Relaxed structures from a DFT study of the (20-21) twin boundary in WC-type TaN

They can include metastable forms and reference structures, such as a clean host or a free molecule. Learned potentials proposed many of the starting structures, and made any amorphous part.

One form of the boundary (TaN), relaxed in r2SCAN:
{"group": "Cmc2_1", "cell": {"a": 2.937, "b": 12.61, "c": 27.308}, "sites": [["N", "4a", 0, 0.0144, 0.8267], ["N", "4a", 0, 0.0145, 0.5389], ["N", "4a", 0, 0.1577, 0.2096], ["N", "4a", 0, 0.1732, 0.3712], ["N", "4a", 0, 0.1965, 0.9956], ["N", "4a", 0, 0.2212, 0.5805], ["N", "4a", 0, 0.2283, 0.7884], ["N", "4a", 0, 0.3612, 0.1629], ["N", "4a", 0, 0.3862, 0.4134], ["N", "4a", 0, 0.4038, 0.9539], ["N", "4a", 0, 0.428, 0.6222], ["Ta", "4a", 0, 0.0376, 0.9613], ["Ta", "4a", 0, 0.1377, 0.2912], ["Ta", "4a", 0, 0.1728, 0.503], ["Ta", "4a", 0, 0.1995, 0.1312], ["Ta", "4a", 0, 0.2035, 0.7111], ["Ta", "4a", 0, 0.2442, 0.9168], ["Ta", "4a", 0, 0.3814, 0.5463], ["Ta", "4a", 0, 0.3952, 0.2912], ["Ta", "4a", 0, 0.4109, 0.0891], ["Ta", "4a", 0, 0.4549, 0.8766], ["Ta", "4a", 0, 0.4822, 0.6959]]}

One form of the boundary (44 N and 44 Ta atoms), relaxed in r2SCAN:
88
Lattice="5.873 0 0 1.4683 6.3051 0 0 0 27.1429" pbc="T T T"
Ta 1.47 4.1 0.108
Ta 4.412 4.1 0.111
N 1.471 6.091 1.094
N 4.411 6.089 1.096
Ta 1.474 1.47 1.283
Ta 4.41 1.467 1.285
N 1.473 3.492 2.229
N 4.41 3.494 2.231
Ta 2.941 5.144 2.463
Ta 5.878 5.156 2.477
N 1.476 0.882 3.35
N 4.408 0.874 3.357
Ta 2.944 2.477 3.602
Ta 5.875 2.481 3.611
N 2.946 4.509 4.486
N 5.874 4.492 4.482
Ta 1.459 0.196 5.297
Ta 4.412 0.151 5.394
N 2.948 1.919 5.701
N 5.868 1.925 5.71
Ta 1.477 3.73 5.802
Ta 4.41 3.708 5.804
Ta 2.939 1.577 7.821
N 1.443 3.271 7.833
N 4.429 3.278 7.845
Ta 5.86 1.615 7.885
Ta 5.871 4.926 8.029
Ta 2.933 4.303 8.897
N 1.493 6.032 8.923
N 4.369 6.033 8.914
N 2.93 2.317 9.989
N 5.865 2.153 10.051
Ta 1.456 0.602 10.211
Ta 4.406 0.574 10.247
N 2.929 4.871 11.119
Ta 4.422 3.246 11.312
Ta 1.437 3.251 11.314
N 5.867 4.929 11.266
N 1.47 1.247 12.331
N 4.394 1.239 12.339
Ta 1.457 5.859 12.539
Ta 4.406 5.861 12.535
N 1.469 3.858 13.484
N 4.393 3.856 13.481
Ta 2.929 2.205 13.682
Ta 5.871 2.205 13.679
N 2.93 0.216 14.667
N 5.87 0.214 14.665
Ta 2.931 4.838 14.856
Ta 5.868 4.835 14.854
N 2.931 2.812 15.802
N 5.868 2.813 15.801
Ta 1.463 1.149 16.048
Ta 4.4 1.161 16.034
N 2.934 5.431 16.929
N 5.866 5.423 16.921
Ta 1.466 3.824 17.182
Ta 4.397 3.828 17.174
N 1.467 1.813 18.053
N 4.395 1.796 18.057
Ta 5.882 6.109 18.868
Ta 2.93 6.154 18.966
N 1.473 4.38 19.282
N 4.393 4.386 19.272
Ta 2.931 2.597 19.375
Ta 5.864 2.575 19.373
N 2.913 3.027 21.417
N 5.898 3.034 21.404
Ta 4.402 4.728 21.392
Ta 1.481 4.69 21.456
Ta 1.47 1.379 21.6
N 2.972 0.273 22.485
N 5.849 0.273 22.495
Ta 4.408 2.002 22.469
N 4.411 3.988 23.56
N 1.476 4.152 23.622
Ta 2.935 5.731 23.818
Ta 5.886 5.703 23.783
N 4.412 1.434 24.69
N 1.474 1.376 24.838
Ta 2.919 3.059 24.883
Ta 5.904 3.054 24.886
N 2.948 5.066 25.91
N 5.871 5.059 25.903
Ta 2.935 0.444 26.107
Ta 5.885 0.446 26.111
N 2.948 2.449 27.052
N 5.872 2.447 27.055

One form of the boundary (TaN), relaxed in r2SCAN:
{"group": "Cmc2_1", "cell": {"a": 2.937, "b": 12.61, "c": 27.008}, "sites": [["N", "4a", 0, 0.004, 0.5429], ["N", "4a", 0, 0.039, 0.8304], ["N", "4a", 0, 0.1574, 0.2114], ["N", "4a", 0, 0.1665, 0.3698], ["N", "4a", 0, 0.2075, 0.999], ["N", "4a", 0, 0.2089, 0.5851], ["N", "4a", 0, 0.2584, 0.791], ["N", "4a", 0, 0.3655, 0.1705], ["N", "4a", 0, 0.3746, 0.4127], ["N", "4a", 0, 0.4154, 0.9563], ["N", "4a", 0, 0.4165, 0.6246], ["Ta", "4a", 0, 0.0481, 0.9633], ["Ta", "4a", 0, 0.1084, 0.2891], ["Ta", "4a", 0, 0.161, 0.5064], ["Ta", "4a", 0, 0.1994, 0.7198], ["Ta", "4a", 0, 0.2093, 0.1357], ["Ta", "4a", 0, 0.2565, 0.9193], ["Ta", "4a", 0, 0.327, 0.3312], ["Ta", "4a", 0, 0.3701, 0.5491], ["Ta", "4a", 0, 0.4209, 0.0938], ["Ta", "4a", 0, 0.4661, 0.8773], ["Ta", "4a", 0, 0.4776, 0.6952]]}

One form of the boundary (TaN), relaxed in r2SCAN:
{"group": "Cmc2_1", "cell": {"a": 2.937, "b": 12.61, "c": 27.114}, "sites": [["N", "4a", 0, 0.079, 0.5185], ["N", "4a", 0, 0.0913, 0.1855], ["N", "4a", 0, 0.1308, 0.9755], ["N", "4a", 0, 0.1337, 0.7306], ["N", "4a", 0, 0.2345, 0.3517], ["N", "4a", 0, 0.2871, 0.5613], ["N", "4a", 0, 0.2957, 0.1472], ["N", "4a", 0, 0.3384, 0.9321], ["N", "4a", 0, 0.4551, 0.3949], ["N", "4a", 0, 0.4803, 0.3007], ["N", "4a", 0, 0.4981, 0.6048], ["Ta", "4a", 0, 0.0211, 0.2534], ["Ta", "4a", 0, 0.028, 0.4398], ["Ta", "4a", 0, 0.0742, 0.6551], ["Ta", "4a", 0, 0.1358, 0.1115], ["Ta", "4a", 0, 0.1805, 0.8946], ["Ta", "4a", 0, 0.2381, 0.482], ["Ta", "4a", 0, 0.2867, 0.6992], ["Ta", "4a", 0, 0.3166, 0.2865], ["Ta", "4a", 0, 0.3444, 0.0686], ["Ta", "4a", 0, 0.3967, 0.8517], ["Ta", "4a", 0, 0.4465, 0.5258]]}

The cleaved cell (22 N and 22 Ta atoms, net moment 2 μB), relaxed in r2SCAN:
44
Lattice="2.9365 0 0 -1.4683 6.3051 0 0 0 40.0084" pbc="T T F"
N 1.469 3.008 7.514
Ta 0.001 1.466 7.599
N 1.469 5.798 8.504
Ta 0.001 4.113 8.605
N 0.001 2.081 9.654
Ta 1.469 0.408 9.856
N 0.001 4.709 10.782
Ta 1.469 3.062 10.986
N 1.469 1.055 11.98
Ta 1.469 5.691 12.163
N 1.469 3.681 13.127
Ta 0.001 2.023 13.33
N 0.001 0.045 14.31
Ta 0.001 4.663 14.481
N 0.001 2.63 15.449
Ta 1.469 0.993 15.691
N 0.001 5.248 16.518
Ta 1.469 3.663 16.817
N 1.469 1.696 17.757
Ta 0.001 6.023 18.428
N 1.469 4.318 18.862
Ta 0.001 2.515 19.088
N 0.001 3.261 21.012
Ta 1.469 4.939 20.958
N 0.001 0.493 22.076
Ta 1.469 2.184 22.097
N 1.469 4.206 23.142
Ta 0.001 5.879 23.342
N 1.469 1.582 24.299
Ta 0.001 3.236 24.478
N 0.001 5.241 25.477
Ta 0.001 0.607 25.663
N 0.001 2.617 26.633
Ta 1.469 4.28 26.83
N 1.469 6.263 27.818
Ta 1.469 1.635 27.978
N 1.469 3.679 28.95
Ta 0.001 5.317 29.196
N 1.469 1.059 30.049
Ta 0.001 2.66 30.297
N 0.001 4.635 31.271
Ta 1.469 0.412 31.943
N 0.001 2.064 32.411
Ta 1.469 3.737 32.495
